Relaxed surfaces of Zn3V2O8 (Cmce)

Miller indices refer to the conventional cell with roughly a = 6.1 Å, b = 11.5 Å, c = 8.3 Å. A slab's termination, or an adsorbate's site, needn't be the most stable one. Unless it was free, the lattice is the bulk crystal's, which may come from another functional.

A (130) slab (64 O, 16 V and 24 Zn atoms), relaxed in r2SCAN with the first 50 atoms held:
104
Lattice="8.2426 0 0 0 10.7589 0 0 0 29.1593" pbc="T T F"
Zn 6.182 6.153 11.63
V 7.252 0.721 11.712
O 4.112 5.931 11.734
O 0.009 6.152 11.875
Zn 0 4.032 12.145
O 2.022 4.036 12.14
O 6.221 4.029 12.15
O 8.233 1.913 12.414
O 4.131 2.134 12.555
V 0.991 7.344 12.577
Zn 2.061 1.912 12.659
O 2.244 10.688 12.958
O 6.366 10.69 12.955
V 5.112 3.276 13.335
Zn 6.182 8.708 13.253
O 0.009 8.486 13.358
O 4.112 8.707 13.498
O 2.1 6.591 13.763
Zn 4.121 6.587 13.768
O 6.143 6.584 13.773
O 4.131 4.468 14.038
O 8.233 4.689 14.178
V 3.131 9.899 14.201
Zn 2.061 4.467 14.283
O 1.877 2.484 14.581
O 5.998 2.487 14.578
Zn 6.182 0.504 14.877
O 4.112 0.282 14.981
V 7.252 5.831 14.959
O 0.009 0.503 15.122
Zn 0 9.142 15.391
O 2.022 9.146 15.386
O 6.221 9.139 15.396
O 8.233 7.023 15.661
V 0.991 1.695 15.824
O 4.131 7.244 15.802
Zn 2.061 7.022 15.906
O 2.244 5.039 16.205
O 6.366 5.042 16.201
Zn 6.182 3.059 16.5
O 0.009 2.837 16.604
V 5.112 8.386 16.582
O 4.112 3.058 16.745
O 2.1 0.942 17.01
Zn 4.121 0.939 17.015
O 6.143 0.935 17.02
O 4.131 9.578 17.284
V 3.131 4.25 17.447
O 8.233 9.799 17.425
Zn 2.061 9.577 17.529
O 0.033 5.353 7.441
O 6.199 7.015 7.498
O 2.113 2.653 8.027
O 0.576 0.415 8.406
Zn 1.235 4.324 8.367
V 7.34 6.409 8.407
O 0.233 7.779 8.913
O 5.969 9.577 8.952
Zn 7.856 9.614 8.99
V 1.178 1.806 9.129
O 3.817 7.874 9.22
Zn 2.017 7.372 9.456
O 0.023 3.025 9.671
O 2.227 5.414 9.691
O 6.601 5.449 9.76
V 4.898 8.88 10.028
Zn 6.315 3.539 10.063
O 4.211 3.571 10.235
O 2.204 1.4 10.534
O 6.165 1.524 10.6
Zn 4.214 1.399 10.66
O 3.943 10.201 10.663
O 0.004 10.341 10.911
V 3.192 4.73 10.951
Zn 2.013 10.103 11.11
O 1.857 8.135 11.329
O 5.834 8.107 11.319
O 1.713 7.623 17.84
O 5.978 7.595 17.83
Zn 6.134 5.627 18.049
V 7.314 0.241 18.208
O 4.125 5.388 18.248
Zn 0.093 3.572 18.499
O 8.064 5.529 18.496
O 2.044 3.447 18.559
O 6.325 3.571 18.626
O 0.09 1.4 18.924
Zn 2.194 1.432 19.096
V 0.777 6.85 19.132
O 2.48 10.281 19.399
O 4.145 1.946 19.488
O 6.349 10.316 19.469
Zn 6.139 8.358 19.703
O 7.939 7.856 19.94
V 5.299 3.165 20.03
Zn 3.734 6.116 20.169
O 1.848 6.153 20.207
O 4.354 7.951 20.246
Zn 5.357 0.647 20.792
O 4.698 4.556 20.753
V 3.219 9.321 20.752
O 6.234 2.318 21.133
O 2.078 8.715 21.661
O 4.154 10.377 21.718

A (010) slab (32 O, 8 V and 12 Zn atoms), relaxed in r2SCAN:
52
Lattice="6.0541 0 0 0 8.2426 0 0 0 26.0989" pbc="T T F"
O 3.027 1.831 7.195
O 0 2.386 7.383
Zn 3.027 3.532 7.912
O 1.444 4.478 8.351
O 4.61 4.478 8.351
O 1.665 7.992 8.405
O 4.389 7.992 8.405
V 3.027 0.743 8.496
V 0 3.423 8.567
Zn 1.509 6.268 9.092
Zn 4.545 6.268 9.092
O 3.027 1.789 9.979
O 0 2.505 10.067
O 3.027 6.052 10.307
O 0 6.249 10.32
Zn 1.521 2.047 11.282
Zn 4.533 2.047 11.282
O 1.655 4.133 11.707
O 4.399 4.133 11.707
V 0 7.234 11.742
O 1.376 8.222 11.671
O 4.678 8.222 11.671
V 3.027 5.123 11.755
O 0 2.095 12.949
O 3.027 2.022 12.956
Zn 0 4.117 13.03
O 0 6.144 13.143
O 3.027 6.216 13.15
Zn 3.027 8.238 13.069
V 0 1.001 14.344
O 1.372 0.011 14.392
O 4.682 0.011 14.392
V 3.027 3.113 14.357
O 1.651 4.1 14.428
O 4.403 4.1 14.428
Zn 1.506 6.169 14.817
Zn 4.548 6.169 14.817
O 0 1.931 15.792
O 3.027 2.127 15.778
O 3.027 6.626 16.032
O 0 5.911 16.12
Zn 1.518 2.147 17.007
Zn 4.536 2.147 17.007
V 3.027 7.545 17.532
V 0 4.864 17.603
O 1.583 0.356 17.748
O 4.471 0.356 17.748
O 1.362 3.871 17.694
O 4.692 3.871 17.694
Zn 0 7.653 18.187
O 3.027 6.507 18.716
O 0 5.952 18.904

A (131) slab (64 O, 16 V and 24 Zn atoms), relaxed in r2SCAN with the first 44 atoms held:
104
Lattice="10.227 0 0 4.8512 9.3196 0 0 0 28.1723" pbc="T T F"
V 10.696 1.103 11.81
O 2.96 3.416 11.83
O 8.073 3.409 11.84
Zn 3.824 1.464 12.299
O 3.608 6.234 12.322
O 8.736 6.243 12.328
V 7.179 2.024 12.536
O 9.423 8.926 12.51
Zn 4.589 4.353 12.576
Zn 9.702 4.353 12.576
V 12.226 6.681 12.615
O 14.833 9.099 12.642
O 5.57 2.471 12.83
O 10.669 2.463 12.823
Zn 5.354 7.241 12.852
O 6.218 5.289 13.321
O 11.332 5.296 13.312
V 8.709 7.602 13.341
O 7.1 7.993 13.708
O 12.198 7.984 13.701
Zn 2.032 3.38 13.81
O 7.894 1.525 14.017
O 3.076 1.693 14.155
Zn 13.789 9.157 14.363
O 8.721 4.545 14.464
O 3.623 4.553 14.471
V 7.112 4.935 14.831
O 4.489 7.241 14.86
O 9.603 7.248 14.851
O 5.4 0.746 15.342
O 10.528 0.755 15.349
Zn 10.467 5.296 15.32
O 11.215 3.438 15.531
V 3.791 1.194 15.636
V 3.595 5.856 15.557
Zn 6.119 8.185 15.596
Zn 11.232 8.185 15.596
O 6.398 3.611 15.662
O 7.085 6.295 15.844
Zn 7.146 1.754 15.873
O 12.213 6.303 15.851
O 7.748 9.128 16.333
O 12.861 9.121 16.342
V 10.501 2.115 16.362
O 8.262 6.837 7.309
O 5.084 3.012 7.986
O 5.341 6.427 8.155
O 10.729 6.515 8.283
Zn 4.625 4.768 8.526
V 9.063 6.664 8.661
O 6.099 8.898 8.876
O 7.463 2.146 9.144
O 2.312 2.364 9.291
Zn 12.254 6.73 9.311
V 5.788 2.584 9.445
O 2.94 5.018 9.422
V 5.223 7.592 9.355
O 13.693 8.058 9.424
Zn 2.866 0.443 9.562
O 8.374 5.214 9.56
O 8.893 8.18 9.625
Zn 8.295 0.499 9.828
Zn 8.97 3.39 9.896
O 4.812 1.341 10.186
V 2.156 3.688 10.255
O 9.824 1.534 10.385
O 5.681 4.019 10.413
O 10.764 4.104 10.566
Zn 10.341 8.774 10.807
O 5.885 6.951 10.865
Zn 7.175 5.442 11.085
O 11.512 7.2 11.13
O 2.103 0.721 11.461
O 7.158 0.693 11.468
O 3.812 2.525 16.704
O 8.867 2.496 16.711
O 4.309 5.337 17.042
Zn 8.646 7.095 17.087
O 9.936 5.587 17.307
Zn 5.48 3.763 17.365
O 5.057 8.433 17.606
O 1.146 1.683 17.787
O 10.141 8.518 17.759
V 13.665 8.849 17.917
O 6.158 1.876 17.987
Zn 2.675 2.719 18.344
Zn 6.851 9.148 18.276
O 6.929 4.357 18.547
Zn 8.103 2.775 18.611
O 7.447 7.324 18.613
V 5.182 0.634 18.728
O 12.355 4.479 18.748
V 10.598 4.945 18.817
O 12.882 7.519 18.751
O 8.658 0.854 18.881
Zn 3.567 5.807 18.861
O 3.507 1.071 19.028
O 9.722 3.639 19.297
V 6.758 5.873 19.511
Zn 11.196 7.77 19.647
O 5.092 6.022 19.89
O 10.48 6.11 20.017
O 5.886 0.206 20.186
O 7.559 5.7 20.863

A (110) slab (32 O, 8 V and 12 Zn atoms), relaxed in r2SCAN with the first 22 atoms held:
52
Lattice="6.5153 0 0 0 8.2426 0 0 0 26.3175" pbc="T T F"
V 4.75 0.991 11.163
Zn 1.578 2.061 11.208
O 1.334 8.233 11.228
O 5.993 2.1 11.816
Zn 5.999 4.121 11.818
O 6.004 6.143 11.821
O 4.148 0.009 12.409
Zn 3.904 6.182 12.429
V 0.732 7.252 12.474
O 4.026 4.112 12.641
O 2.04 2.244 13.16
O 2.036 6.366 13.158
O 0.049 8.233 13.676
V 3.343 3.131 13.844
Zn 0.172 2.061 13.889
O 6.443 4.131 13.909
Zn 4.592 0 14.499
O 4.587 2.022 14.496
O 4.598 6.221 14.502
O 2.742 4.112 15.089
Zn 2.498 6.182 15.109
V 5.841 5.112 15.154
O 0.047 3.844 7.144
O 4.725 2.076 7.934
V 6.094 2.991 8.392
O 2.646 4.312 8.509
Zn 2.994 2.412 8.588
O 1.072 1.847 8.914
O 0.852 6.365 9.182
Zn 0.746 0.012 9.278
O 5.602 4.098 9.686
V 2.099 5.213 9.776
Zn 5.412 6.058 9.793
O 5.346 8.2 9.936
O 3.491 6.039 10.425
O 3.435 1.871 10.52
O 1.466 4.132 10.956
O 2.61 0.011 15.361
O 0.641 5.992 15.798
O 0.585 1.917 15.892
O 5.245 4.079 16.382
V 1.977 1.092 16.542
Zn 5.179 1.937 16.525
O 4.989 8.219 16.632
Zn 3.329 4.133 17.039
O 3.224 2.243 17.136
O 3.004 5.968 17.404
Zn 1.082 6.533 17.73
O 1.43 0.191 17.808
V 4.497 7.112 17.925
O 5.866 6.197 18.384
O 4.029 7.966 19.173
